Relaxed structures: Cmcm Pd3S(001) on Imma MgB7(011)

6 cells of Pd3S(001) on 3 of MgB7(011), with [100] along [1-11]; the film is strained by +1.3% and −1.8% in the plane and +0.2% along its normal. The learned potential PET-MAD placed the film on the substrate, for up to three pairs of terminations. DFT then relaxed up to 6 Å on each side of the interface, with the rest of the substrate held and the rest of the film rigid, and the same atoms of each slab alone.

The interface (252 B, 36 Mg, 72 Pd and 24 S atoms), relaxed in r2SCAN+rVV10:
384
Lattice="-2.9772 6.5951 0 -14.8862 -6.5951 0 0 0 43.2" pbc="T T F"
B -12.758 -4.416 6.564
B -11.058 -4.418 6.559
B -16.263 0.401 6.609
B -13.506 0.41 6.61
B -10.309 0.401 6.609
B -7.551 0.41 6.61
B -4.354 0.401 6.609
B -1.597 0.41 6.61
B -9.781 2.179 6.564
B -8.08 2.177 6.559
B -3.826 2.179 6.564
B -2.126 2.177 6.559
Mg -11.886 -2.177 6.707
Mg -5.931 -2.177 6.707
Mg -2.954 4.418 6.707
B -14.888 -0.608 6.849
B -8.934 -0.608 6.849
B -2.979 -0.608 6.849
B -14.885 -6.306 7.14
B -11.908 0.289 7.14
B -5.954 0.289 7.14
B -15.796 -3.606 7.536
B -13.976 -3.606 7.534
B -9.841 -3.606 7.536
B -14.885 1.001 7.484
B -8.931 1.001 7.484
B -2.976 1.001 7.484
B -10.999 2.99 7.534
B -6.864 2.989 7.536
B -5.044 2.99 7.534
B -14.884 -2.066 7.774
B -8.93 -2.066 7.774
B -5.953 4.529 7.774
B -14.887 -4.876 8.357
B -11.91 1.719 8.357
B -5.955 1.719 8.357
B -16.335 -2.499 8.817
B -13.434 -2.501 8.814
B -10.38 -2.499 8.817
B -7.48 -2.501 8.814
B -7.403 4.096 8.817
B -4.503 4.094 8.814
Mg -16.4 -0.088 8.907
Mg -13.374 -0.091 8.906
Mg -10.445 -0.088 8.907
Mg -7.42 -0.091 8.906
Mg -4.491 -0.088 8.907
Mg -1.465 -0.091 8.906
B -11.908 -1.728 8.95
B -5.954 -1.728 8.95
B -2.977 4.867 8.95
B -11.908 -5.122 9.249
B -13.42 -4.229 9.202
B -10.398 -4.228 9.204
B -8.931 1.473 9.249
B -2.977 1.473 9.249
B -10.442 2.366 9.202
B -7.421 2.367 9.204
B -4.488 2.366 9.202
B -1.466 2.367 9.204
B -14.885 -1.788 9.623
B -8.931 -1.788 9.623
B -5.953 4.807 9.623
B -14.886 -4.616 10.198
B -11.908 1.979 10.198
B -5.954 1.979 10.198
B -15.804 -3.074 10.47
B -13.966 -3.074 10.468
B -9.85 -3.074 10.47
B -8.012 -3.074 10.468
B -14.887 -0.208 10.511
B -8.932 -0.208 10.511
B -2.978 -0.208 10.511
B -6.872 3.521 10.47
B -5.034 3.521 10.468
B -11.909 -1.039 10.551
B -5.955 -1.039 10.551
B -2.977 5.556 10.551
B -14.886 -5.957 11.285
B -11.909 0.638 11.285
B -5.955 0.638 11.285
B -16.392 -0.431 11.407
B -13.38 -0.431 11.407
B -10.438 -0.431 11.407
B -7.426 -0.431 11.407
B -4.483 -0.431 11.407
B -1.471 -0.431 11.407
Mg -11.909 -4.718 11.46
Mg -8.932 1.877 11.46
Mg -2.977 1.877 11.46
B -12.836 -2.189 11.557
B -10.982 -2.189 11.557
B -6.881 -2.189 11.557
B -5.027 -2.189 11.557
B -3.904 4.406 11.557
B -2.05 4.406 11.557
B -13.959 -6.11 12.827
B -12.836 0.485 12.827
B -10.982 0.485 12.827
B -6.881 0.485 12.827
B -5.027 0.485 12.827
B -0.927 0.485 12.827
Mg -14.886 -3.581 12.923
Mg -8.932 -3.581 12.923
Mg -5.955 3.014 12.923
B -16.392 -1.274 12.977
B -13.38 -1.274 12.977
B -10.438 -1.274 12.977
B -7.426 -1.274 12.977
B -4.483 -1.274 12.977
B -4.448 5.321 12.977
B -11.909 -2.342 13.098
B -5.955 -2.342 13.098
B -2.977 4.253 13.098
B -14.886 -1.445 13.835
B -8.932 -1.445 13.835
B -11.909 -0.657 13.847
B -5.955 -0.657 13.847
B -5.955 5.15 13.835
B -2.977 5.938 13.847
B -12.836 -5.25 13.934
B -13.959 1.345 13.934
B -9.859 1.345 13.934
B -8.005 1.345 13.934
B -3.904 1.345 13.934
B -2.05 1.345 13.934
B -11.909 -3.718 14.167
B -8.932 2.877 14.167
B -2.977 2.877 14.167
B -14.886 0.075 14.788
B -8.932 0.075 14.788
B -2.977 0.075 14.788
B -13.38 -4.1 15.173
B -10.438 -4.1 15.173
B -14.886 -3.226 15.218
B -8.932 -3.226 15.218
B -10.403 2.495 15.173
B -7.461 2.495 15.173
B -4.448 2.495 15.173
B -1.506 2.495 15.173
B -5.955 3.369 15.218
Mg -16.375 -1.667 15.387
Mg -13.398 -1.667 15.387
Mg -10.42 -1.667 15.387
Mg -7.443 -1.667 15.387
Mg -4.466 -1.667 15.387
Mg -4.466 4.928 15.387
B -13.38 -5.83 15.601
B -11.909 -0.108 15.555
B -5.955 -0.109 15.555
B -13.415 0.765 15.601
B -10.403 0.765 15.601
B -7.461 0.765 15.601
B -4.448 0.765 15.601
B -1.506 0.765 15.601
B -2.977 6.487 15.555
B -11.909 -3.41 15.986
B -8.932 3.185 15.986
B -2.977 3.185 15.986
B -14.886 0.383 16.607
B -8.932 0.383 16.607
B -2.977 0.383 16.607
B -12.836 -4.68 16.84
B -10.982 -4.68 16.84
B -9.859 1.915 16.84
B -8.005 1.915 16.84
B -3.904 1.915 16.84
B -2.05 1.915 16.84
B -14.886 -2.678 16.927
B -8.932 -2.678 16.927
B -11.909 -1.889 16.939
B -5.955 -1.889 16.939
B -5.955 3.917 16.927
B -2.977 4.706 16.939
B -14.886 -0.992 17.675
B -8.932 -0.993 17.675
B -2.977 -0.993 17.675
B -16.357 -2.061 17.797
B -13.415 -2.061 17.797
B -10.403 -2.061 17.797
B -7.461 -2.061 17.797
B -7.426 4.534 17.797
B -4.483 4.534 17.797
Mg -14.886 -6.348 17.851
B -15.813 -3.82 17.947
B -13.959 -3.82 17.947
B -9.859 -3.82 17.947
Mg -11.909 0.247 17.851
Mg -5.955 0.247 17.851
B -10.982 2.775 17.947
B -6.881 2.775 17.947
B -5.027 2.775 17.947
B -15.813 -1.145 19.217
B -13.959 -1.145 19.217
B -9.859 -1.145 19.217
B -8.005 -1.145 19.217
B -3.904 -1.145 19.217
B -5.027 5.45 19.217
Mg -11.909 -5.212 19.314
Mg -8.932 1.384 19.314
Mg -2.977 1.383 19.314
B -16.357 -2.904 19.367
B -13.415 -2.904 19.367
B -10.403 -2.904 19.367
B -7.461 -2.904 19.367
B -7.426 3.691 19.367
B -4.483 3.691 19.367
B -14.886 -3.972 19.489
B -11.909 2.623 19.489
B -5.955 2.623 19.489
B -14.887 -2.304 20.23
B -8.937 -2.297 20.235
B -8.925 3.51 20.237
B -2.987 3.525 20.242
B -5.951 4.299 20.229
B -11.906 -3.094 20.25
B -16.926 -0.26 20.309
B -12.857 -0.258 20.311
B -10.994 -0.266 20.31
B -6.866 -0.273 20.32
B -5.013 -0.274 20.336
B -0.927 -0.261 20.306
B -14.882 -5.325 20.55
B -11.92 1.27 20.555
B -5.942 1.264 20.568
B -11.917 -1.544 21.137
B -5.953 -1.557 21.168
B -2.976 5.062 21.159
B -10.432 0.883 21.529
B -7.425 0.883 21.541
B -8.928 1.773 21.506
B -13.416 -5.702 21.566
B -11.916 -4.828 21.633
B -13.394 0.897 21.585
B -4.475 0.886 21.602
B -1.472 0.887 21.553
B -2.977 1.75 21.642
Mg -16.369 -3.266 21.787
Mg -7.477 -3.278 21.783
Mg -13.389 -3.247 21.846
Mg -7.415 3.333 21.831
Mg -10.454 -3.225 21.921
B -14.887 -1.659 21.929
B -8.934 -1.665 21.911
Mg -4.463 3.351 21.878
B -5.949 4.94 21.888
B -16.4 -0.83 21.97
B -13.382 -0.84 21.955
B -10.434 -0.843 21.966
B -7.415 -0.848 21.965
B -4.489 -0.847 21.989
B -4.435 5.758 21.964
B -14.887 -5.041 22.358
B -11.913 1.544 22.378
B -5.946 1.555 22.391
B -11.884 -1.272 22.955
B -5.964 -1.252 23.004
B -2.989 5.372 22.982
B -16.966 0.301 23.211
B -12.778 0.271 23.153
B -10.977 0.28 23.203
B -6.863 0.298 23.213
B -5.067 0.278 23.222
B -0.913 0.301 23.19
B -8.931 2.249 23.192
B -14.896 -3.56 23.412
B -3.005 2.31 23.426
B -11.926 -4.345 23.473
B -8.926 -3.585 23.5
B -5.963 2.966 23.52
B -8.933 3.872 23.975
B -2.94 3.988 24.039
B -11.964 -2.661 24.084
B -9.767 1.046 24.134
B -10.317 2.849 24.097
B -1.575 2.962 24.14
Mg -3.047 -1.284 24.195
B -8.064 1.119 24.191
B -2.021 1.113 24.236
B -7.56 2.833 24.157
B -10.42 -3.864 24.283
B -13.388 -3.744 24.259
Mg -8.336 -1.333 24.308
B -4.421 2.91 24.265
B -12.896 -5.51 24.359
Mg -15.433 -1.345 24.377
B -14.151 1.034 24.539
B -3.763 1.117 24.517
Pd -12.746 -0.723 25.006
Pd -5.302 -0.25 25.348
Pd -15.133 -4.524 25.508
Pd -10.566 -2.285 25.753
Pd -9.062 2.406 25.809
Pd -4.096 4.452 25.764
Pd -12.923 1.702 26.193
Pd -12.655 -5.116 26.632
Pd -4.12 1.875 26.573
Pd -13.935 -2.354 26.949
Pd -9.068 -0.161 26.947
S -15.708 -0.826 27.031
Pd -7.964 -2.741 27.08
S -6.789 -0.72 27.116
Pd -2.952 -0.561 27.139
S -1.761 1.437 27.147
Pd -6.863 1.639 27.2
S -5.82 3.674 27.216
Pd -1.919 3.755 27.211
S -10.771 1.495 27.253
Pd -3.017 6.418 27.289
Pd -8.046 4.248 27.44
S -11.827 -3.05 27.534
Pd -11.811 -0.571 27.56
Pd -14.256 -0.001 28.63
Pd -15.038 -4.392 28.677
Pd -5.218 0.059 28.72
Pd -4.229 4.308 28.721
Pd -10.036 -2.284 28.753
Pd -9.193 2.129 28.795
Pd -12.496 -1.68 30.213
Pd -1.382 0.131 30.227
S -12.67 0.657 30.242
Pd -2.519 2.7 30.235
Pd -11.332 -4.271 30.27
S -13.603 -3.748 30.34
Pd -15.277 -2.068 30.27
Pd -6.339 -2.069 30.274
Pd -10.34 0.099 30.317
Pd -16.449 0.493 30.301
Pd -7.503 0.496 30.302
S -3.68 0.679 30.295
Pd -5.356 2.338 30.342
S -7.635 2.856 30.342
Pd -6.524 4.921 30.265
S -2.694 5.047 30.299
S -8.603 -1.534 30.354
Pd -11.474 2.678 30.36
Pd -15.156 -4.432 31.869
Pd -10.194 -2.234 31.869
Pd -14.164 -0.035 31.869
Pd -5.232 -0.036 31.869
Pd -9.202 2.163 31.869
Pd -4.239 4.361 31.869
Pd -12.854 -4.944 33.447
S -11.732 -2.917 33.433
Pd -7.892 -2.745 33.447
S -15.702 -0.719 33.433
S -6.77 -0.719 33.433
Pd -11.862 -0.547 33.447
Pd -2.93 -0.547 33.447
S -10.74 1.48 33.433
S -1.808 1.48 33.433
Pd -6.9 1.652 33.447
S -5.778 3.678 33.433
Pd -1.938 3.85 33.447
Pd -14.005 -2.39 33.453
Pd -9.043 -0.192 33.453
Pd -13.012 2.006 33.453
Pd -4.081 2.006 33.453
Pd -8.05 4.205 33.453
Pd -3.088 6.403 33.453
Pd -15.184 -4.444 35.031
Pd -10.222 -2.246 35.031
Pd -14.192 -0.048 35.031
Pd -5.26 -0.048 35.031
Pd -9.23 2.151 35.031
Pd -4.268 4.349 35.031
Pd -11.438 -4.318 36.473
Pd -15.408 -2.12 36.473
Pd -6.476 -2.12 36.473
Pd -12.589 -1.767 36.468
Pd -10.445 0.079 36.473
Pd -1.514 0.078 36.473
Pd -16.558 0.431 36.468
Pd -7.627 0.431 36.468
Pd -5.483 2.277 36.473
Pd -11.596 2.629 36.468
Pd -2.665 2.629 36.468
Pd -6.634 4.828 36.468
S -13.694 -3.789 36.695
S -8.732 -1.591 36.695
S -12.701 0.608 36.695
S -3.769 0.608 36.695
S -7.739 2.806 36.695
S -2.777 5.004 36.695

The strained slab of Cmcm Pd3S(001) alone (72 Pd and 24 S atoms), relaxed in r2SCAN+rVV10:
96
Lattice="-2.9772 6.5951 0 -14.8862 -6.5951 0 0 0 24" pbc="T T F"
Pd -15.285 -3.127 6.679
Pd -13.302 -0.926 6.671
Pd -10.323 -0.929 6.679
Pd -8.34 1.272 6.671
Pd -5.361 1.271 6.679
Pd -3.378 3.472 6.671
S -11.595 -2.863 7.147
S -6.633 -0.664 7.146
S -15.599 -0.611 7.14
S -1.671 1.534 7.147
S -10.637 1.587 7.14
S -5.675 3.786 7.14
Pd -12.893 -4.896 7.329
Pd -7.93 -2.698 7.329
Pd -2.968 -0.5 7.329
Pd -13.028 1.998 7.335
Pd -8.066 4.196 7.334
Pd -3.104 6.394 7.335
Pd -13.315 -2.593 8.712
Pd -16.563 -2.056 8.719
Pd -8.353 -0.395 8.713
Pd -11.601 0.142 8.719
Pd -3.391 1.805 8.711
Pd -6.64 2.341 8.719
Pd -15.274 -4.595 9.097
Pd -10.312 -2.397 9.097
Pd -5.35 -0.198 9.096
Pd -14.403 0.034 9.092
Pd -9.442 2.232 9.092
Pd -4.48 4.43 9.092
S -13.706 -3.818 10.732
S -8.744 -1.62 10.732
S -3.782 0.579 10.732
S -12.771 0.673 10.726
S -7.809 2.872 10.727
S -2.847 5.07 10.727
Pd -11.441 -4.25 10.819
Pd -6.479 -2.051 10.818
Pd -1.517 0.147 10.819
Pd -16.535 0.436 10.823
Pd -11.573 2.635 10.823
Pd -6.611 4.833 10.823
Pd -15.163 -2.047 11
Pd -12.396 -1.587 11.019
Pd -10.201 0.152 11
Pd -7.434 0.612 11.019
Pd -5.239 2.35 11
Pd -2.472 2.81 11.019
Pd -15.172 -4.411 12.446
Pd -10.21 -2.213 12.446
Pd -14.18 -0.015 12.446
Pd -5.248 -0.015 12.446
Pd -9.218 2.184 12.446
Pd -4.256 4.382 12.446
Pd -12.871 -4.923 14.024
S -11.749 -2.896 14.01
Pd -7.909 -2.724 14.024
Pd -14.021 -2.37 14.03
S -15.718 -0.698 14.01
S -6.787 -0.698 14.01
Pd -11.878 -0.526 14.024
Pd -2.947 -0.526 14.024
Pd -9.059 -0.171 14.03
S -10.756 1.5 14.01
S -1.825 1.5 14.01
Pd -6.916 1.672 14.024
Pd -13.029 2.027 14.03
Pd -4.097 2.027 14.03
S -5.794 3.699 14.01
Pd -1.954 3.871 14.024
Pd -8.066 4.226 14.03
Pd -3.104 6.424 14.03
Pd -15.2 -4.423 15.608
Pd -10.238 -2.225 15.608
Pd -14.208 -0.027 15.608
Pd -5.276 -0.027 15.608
Pd -9.246 2.172 15.608
Pd -4.284 4.37 15.608
Pd -11.454 -4.297 17.05
Pd -15.424 -2.099 17.05
Pd -6.492 -2.099 17.05
Pd -12.605 -1.746 17.045
Pd -10.462 0.099 17.05
Pd -1.53 0.099 17.05
Pd -16.575 0.452 17.045
Pd -7.643 0.452 17.045
Pd -5.5 2.298 17.05
Pd -11.613 2.65 17.045
Pd -2.681 2.65 17.045
Pd -6.651 4.849 17.045
S -13.71 -3.768 17.272
S -8.748 -1.57 17.272
S -12.717 0.628 17.272
S -3.786 0.628 17.272
S -7.755 2.827 17.272
S -2.793 5.025 17.272

The interface (252 B, 36 Mg, 72 Pd and 24 S atoms), relaxed in r2SCAN+rVV10:
384
Lattice="-2.9772 6.5951 0 -14.8862 -6.5951 0 0 0 44.8" pbc="T T F"
B -12.758 -4.416 7.137
B -11.058 -4.418 7.133
B -9.781 2.179 7.137
B -8.08 2.177 7.133
B -3.826 2.179 7.137
B -2.126 2.177 7.133
B -16.263 0.401 7.182
B -13.506 0.41 7.183
B -10.309 0.401 7.182
B -7.551 0.41 7.183
B -4.354 0.401 7.182
B -1.597 0.41 7.183
Mg -11.886 -2.177 7.281
Mg -5.931 -2.177 7.281
Mg -2.954 4.418 7.281
B -14.888 -0.608 7.423
B -8.934 -0.608 7.423
B -2.979 -0.608 7.423
B -14.885 -6.306 7.713
B -11.908 0.289 7.713
B -5.954 0.289 7.713
B -15.796 -3.606 8.109
B -13.976 -3.606 8.108
B -9.841 -3.606 8.109
B -14.885 1.001 8.058
B -8.931 1.001 8.058
B -2.976 1.001 8.058
B -10.999 2.99 8.108
B -6.864 2.989 8.109
B -5.044 2.99 8.108
B -14.884 -2.066 8.348
B -8.93 -2.066 8.348
B -5.953 4.529 8.348
B -14.887 -4.876 8.931
B -11.91 1.719 8.931
B -5.955 1.719 8.931
B -16.335 -2.499 9.391
B -13.434 -2.501 9.388
B -10.38 -2.499 9.391
B -7.48 -2.501 9.388
B -7.403 4.096 9.391
B -4.503 4.094 9.388
B -11.908 -1.728 9.524
B -5.954 -1.728 9.524
Mg -16.4 -0.088 9.481
Mg -13.374 -0.091 9.48
Mg -10.445 -0.088 9.481
Mg -7.42 -0.091 9.48
Mg -4.491 -0.088 9.481
Mg -1.465 -0.091 9.48
B -2.977 4.867 9.524
B -11.908 -5.122 9.823
B -13.42 -4.229 9.776
B -10.398 -4.228 9.778
B -8.931 1.473 9.823
B -2.977 1.473 9.823
B -10.442 2.366 9.776
B -7.421 2.367 9.778
B -4.488 2.366 9.776
B -1.466 2.367 9.778
B -14.885 -1.788 10.196
B -8.931 -1.788 10.196
B -5.953 4.807 10.196
B -14.886 -4.616 10.771
B -11.908 1.979 10.771
B -5.954 1.979 10.771
B -15.804 -3.074 11.043
B -13.966 -3.074 11.042
B -9.85 -3.074 11.043
B -8.012 -3.074 11.042
B -6.872 3.521 11.043
B -5.034 3.521 11.042
B -11.909 -1.039 11.125
B -5.955 -1.039 11.125
B -14.887 -0.208 11.084
B -8.932 -0.208 11.084
B -2.978 -0.208 11.084
B -2.977 5.556 11.125
B -14.886 -5.957 11.858
B -11.909 0.638 11.858
B -5.955 0.638 11.858
Mg -11.909 -4.718 12.034
B -16.392 -0.431 11.98
B -13.38 -0.431 11.98
B -10.438 -0.431 11.98
B -7.426 -0.431 11.98
B -4.483 -0.431 11.98
B -1.471 -0.431 11.98
Mg -8.932 1.877 12.034
Mg -2.977 1.877 12.034
B -12.836 -2.189 12.13
B -10.982 -2.189 12.13
B -6.881 -2.189 12.13
B -5.027 -2.189 12.13
B -3.904 4.406 12.13
B -2.05 4.406 12.13
B -13.959 -6.11 13.4
B -12.836 0.485 13.4
B -10.982 0.485 13.4
B -6.881 0.485 13.4
B -5.027 0.485 13.4
B -0.927 0.485 13.4
Mg -14.886 -3.581 13.497
Mg -8.932 -3.581 13.497
Mg -5.955 3.014 13.497
B -16.392 -1.274 13.55
B -13.38 -1.274 13.55
B -10.438 -1.274 13.55
B -7.426 -1.274 13.55
B -4.483 -1.274 13.55
B -4.448 5.321 13.55
B -11.909 -2.342 13.672
B -5.955 -2.342 13.672
B -2.977 4.253 13.672
B -14.886 -1.445 14.408
B -8.932 -1.445 14.408
B -11.909 -0.657 14.42
B -5.955 -0.657 14.42
B -5.955 5.15 14.408
B -2.977 5.938 14.42
B -12.836 -5.25 14.508
B -13.959 1.345 14.508
B -9.859 1.345 14.508
B -8.005 1.345 14.508
B -3.904 1.345 14.508
B -2.05 1.345 14.508
B -11.909 -3.718 14.741
B -8.932 2.877 14.741
B -2.977 2.877 14.741
B -14.886 0.075 15.362
B -8.932 0.075 15.362
B -2.977 0.075 15.362
B -13.38 -4.1 15.746
B -10.438 -4.1 15.746
B -10.403 2.495 15.746
B -7.461 2.495 15.746
B -4.448 2.495 15.746
B -1.506 2.495 15.746
B -14.886 -3.226 15.792
B -8.932 -3.226 15.792
B -5.955 3.369 15.792
Mg -16.375 -1.667 15.96
Mg -13.398 -1.667 15.96
Mg -10.42 -1.667 15.96
Mg -7.443 -1.667 15.96
Mg -4.466 -1.667 15.96
Mg -4.466 4.928 15.96
B -11.909 -0.108 16.129
B -5.955 -0.109 16.129
B -2.977 6.487 16.129
B -13.38 -5.83 16.175
B -13.415 0.765 16.175
B -10.403 0.765 16.175
B -7.461 0.765 16.175
B -4.448 0.765 16.175
B -1.506 0.765 16.175
B -11.909 -3.41 16.559
B -8.932 3.185 16.559
B -2.977 3.185 16.559
B -14.886 0.383 17.18
B -8.932 0.383 17.18
B -2.977 0.383 17.18
B -12.836 -4.68 17.413
B -10.982 -4.68 17.413
B -9.859 1.915 17.413
B -8.005 1.915 17.413
B -3.904 1.915 17.413
B -2.05 1.915 17.413
B -14.886 -2.678 17.501
B -8.932 -2.678 17.501
B -11.909 -1.889 17.512
B -5.955 -1.889 17.512
B -5.955 3.917 17.501
B -2.977 4.706 17.512
B -14.886 -0.992 18.249
B -8.932 -0.993 18.249
B -2.977 -0.993 18.249
Mg -14.886 -6.348 18.424
B -16.357 -2.061 18.37
B -13.415 -2.061 18.37
B -10.403 -2.061 18.37
B -7.461 -2.061 18.37
Mg -11.909 0.247 18.424
Mg -5.955 0.247 18.424
B -7.426 4.534 18.37
B -4.483 4.534 18.37
B -15.813 -3.82 18.52
B -13.959 -3.82 18.52
B -9.859 -3.82 18.52
B -10.982 2.775 18.52
B -6.881 2.775 18.52
B -5.027 2.775 18.52
B -15.813 -1.145 19.791
B -13.959 -1.145 19.791
B -9.859 -1.145 19.791
B -8.005 -1.145 19.791
B -3.904 -1.145 19.791
B -5.027 5.45 19.791
Mg -11.909 -5.212 19.887
B -16.357 -2.904 19.941
B -13.415 -2.904 19.941
B -10.403 -2.904 19.941
B -7.461 -2.904 19.941
Mg -8.932 1.384 19.887
Mg -2.977 1.383 19.887
B -7.426 3.691 19.941
B -4.483 3.691 19.941
B -14.886 -3.972 20.062
B -11.909 2.623 20.062
B -5.955 2.623 20.062
B -11.918 -3.067 20.806
B -14.886 -2.3 20.803
B -8.933 -2.292 20.797
B -8.918 3.515 20.816
B -2.977 3.517 20.822
B -5.955 4.295 20.799
B -16.927 -0.268 20.889
B -12.844 -0.268 20.886
B -10.979 -0.265 20.882
B -6.892 -0.265 20.891
B -5.031 -0.27 20.897
B -0.919 -0.265 20.889
B -14.881 -5.33 21.132
B -11.91 1.262 21.115
B -5.962 1.261 21.134
B -11.912 -1.541 21.74
B -5.958 -1.543 21.741
B -2.972 5.045 21.741
B -13.413 -5.713 22.145
B -13.381 0.881 22.135
B -10.443 0.889 22.133
B -11.91 -4.829 22.198
B -7.433 0.872 22.151
B -4.496 0.864 22.163
B -1.452 0.883 22.155
B -8.932 1.748 22.223
B -2.976 1.73 22.219
Mg -10.407 -3.276 22.332
Mg -16.372 -3.269 22.426
Mg -13.406 -3.256 22.419
Mg -7.424 -3.256 22.37
Mg -4.508 3.284 22.39
B -5.953 4.958 22.437
B -14.886 -1.681 22.468
B -8.932 -1.705 22.47
B -16.392 -0.853 22.544
B -13.371 -0.846 22.546
B -10.45 -0.84 22.532
Mg -7.451 3.35 22.481
B -4.416 5.749 22.545
B -7.426 -0.861 22.552
B -4.503 -0.857 22.572
B -11.915 1.552 22.921
B -14.862 -5.053 22.968
B -5.976 1.513 22.962
B -5.975 -1.261 23.574
B -11.909 -1.236 23.567
B -2.952 5.329 23.566
B -16.91 0.275 23.799
B -12.816 0.29 23.789
B -11.018 0.31 23.774
B -6.906 0.264 23.803
B -5.066 0.258 23.816
B -0.865 0.286 23.806
B -8.918 -3.532 23.914
B -11.88 -4.271 23.964
B -2.96 2.21 24
B -14.88 -3.594 24.069
B -8.966 2.269 24.073
B -5.97 2.888 24.09
B -11.862 -2.624 24.614
B -5.967 -2.643 24.648
B -3 3.907 24.616
B -10.406 -3.78 24.69
Mg -9.336 -1.35 24.674
Mg -14.844 -1.18 24.71
B -10.417 2.973 24.738
Mg -5.342 5.062 24.709
B -12.745 -5.519 24.825
B -13.34 -3.805 24.786
B -13.939 1.111 24.847
B -4.386 2.829 24.798
B -1.532 2.88 24.816
B -3.936 1.033 24.877
B -2.044 1.002 24.873
B -9.961 1.095 24.918
B -8.007 1.062 24.92
B -7.523 2.912 24.854
S -11.857 -2.549 26.55
Pd -7.784 -2.487 26.645
Pd -5.067 -2.036 26.591
Pd -2.029 4.187 26.603
Pd -3.073 -0.045 26.681
S -10.753 1.738 26.687
Pd -6.841 1.916 26.713
Pd -12.983 -4.678 26.85
Pd -10.22 -4.368 26.752
Pd -8.986 0.136 26.766
S -1.748 1.882 26.765
Pd -4.171 2.449 26.924
S -6.723 -0.426 27.004
S -15.847 -0.427 27.136
Pd -11.915 -0.225 27.053
Pd -0.237 0.116 27.088
S -5.821 4.146 27.088
Pd -14.057 -2.002 27.159
Pd -10.11 -1.975 28.236
Pd -9.151 2.501 28.304
Pd -15.198 -4.097 28.468
Pd -5.201 0.249 28.483
Pd -14.212 0.359 28.559
Pd -4.231 4.71 28.584
Pd -8.489 -3.579 29.923
Pd -12.438 -1.371 29.92
S -8.711 -1.25 29.946
Pd -10.325 0.435 29.865
Pd -11.293 -3.896 30.002
S -13.591 -3.416 30.022
Pd -15.276 -1.772 30.032
Pd -6.391 -1.779 30.038
Pd -7.547 0.807 29.998
S -12.605 1.004 30.046
S -3.666 0.983 30.039
Pd -5.393 2.613 30.02
S -7.705 3.152 29.983
Pd -13.478 -5.742 30.077
Pd -3.585 -1.397 30.072
Pd -1.396 0.453 30.057
Pd -2.557 3.014 30.092
S -2.663 5.382 30.115
Pd -15.161 -4.109 31.591
Pd -10.198 -1.911 31.591
Pd -14.168 0.287 31.591
Pd -5.236 0.287 31.591
Pd -9.206 2.486 31.591
Pd -4.244 4.684 31.591
Pd -12.862 -4.625 33.161
Pd -10.043 -4.266 33.165
S -11.743 -2.597 33.16
Pd -7.9 -2.427 33.161
Pd -14.013 -2.068 33.165
Pd -5.081 -2.068 33.165
S -15.713 -0.399 33.16
S -6.781 -0.399 33.16
Pd -11.87 -0.228 33.161
Pd -2.938 -0.228 33.161
Pd -9.051 0.13 33.165
Pd -0.119 0.13 33.165
S -10.751 1.8 33.16
S -1.819 1.8 33.16
Pd -6.908 1.97 33.161
Pd -4.089 2.329 33.165
S -5.789 3.998 33.16
Pd -1.946 4.168 33.161
Pd -15.167 -4.11 34.74
Pd -10.205 -1.912 34.74
Pd -14.175 0.286 34.74
Pd -5.243 0.286 34.74
Pd -9.213 2.485 34.74
Pd -4.251 4.683 34.74
Pd -13.554 -5.819 36.26
Pd -11.407 -3.98 36.253
Pd -8.592 -3.621 36.26
Pd -15.376 -1.782 36.253
Pd -6.445 -1.782 36.253
Pd -12.561 -1.422 36.26
Pd -3.63 -1.423 36.26
Pd -10.414 0.417 36.253
Pd -1.482 0.417 36.253
Pd -7.599 0.776 36.26
Pd -5.452 2.615 36.253
Pd -2.637 2.974 36.26
S -13.641 -3.44 36.398
S -8.679 -1.242 36.398
S -12.648 0.956 36.398
S -3.716 0.956 36.398
S -7.686 3.155 36.398
S -2.724 5.353 36.398
Pd -15.286 -4.159 37.725
Pd -10.324 -1.96 37.725
Pd -14.293 0.238 37.725
Pd -5.362 0.238 37.725
Pd -9.331 2.436 37.725
Pd -4.369 4.635 37.725
